Relaxed crystal structures

Ca2In2S5 (P-3m1), relaxed in rev-vdW-DF2:
{"group": "P-3m1", "cell": {"a": 4.024, "c": 16.11}, "sites": [["Ca", "2d", "1/3", "2/3", 0.1018], ["In", "2d", "1/3", "2/3", 0.6578], ["S", "1a", 0, 0, 0], ["S", "2d", "1/3", "2/3", 0.4088], ["S", "2d", "1/3", "2/3", 0.8059]]}

Bi2AsS2 (P-1), relaxed in rev-vdW-DF2:
{"group": "P-1", "cell": {"a": 7.666, "b": 4.28, "c": 10.264, "alpha": 108.47, "beta": 87.11, "gamma": 117.95}, "sites": [["As", "2i", 0.1688, 0.0158, -0.0152], ["Bi", "2i", 0.9533, 0.7376, 0.2239], ["Bi", "2i", 0.4384, 0.7148, 0.2199], ["S", "2i", 0.6256, 0.5197, 0.3589], ["S", "2i", 0.1581, 0.5614, 0.3792]]}
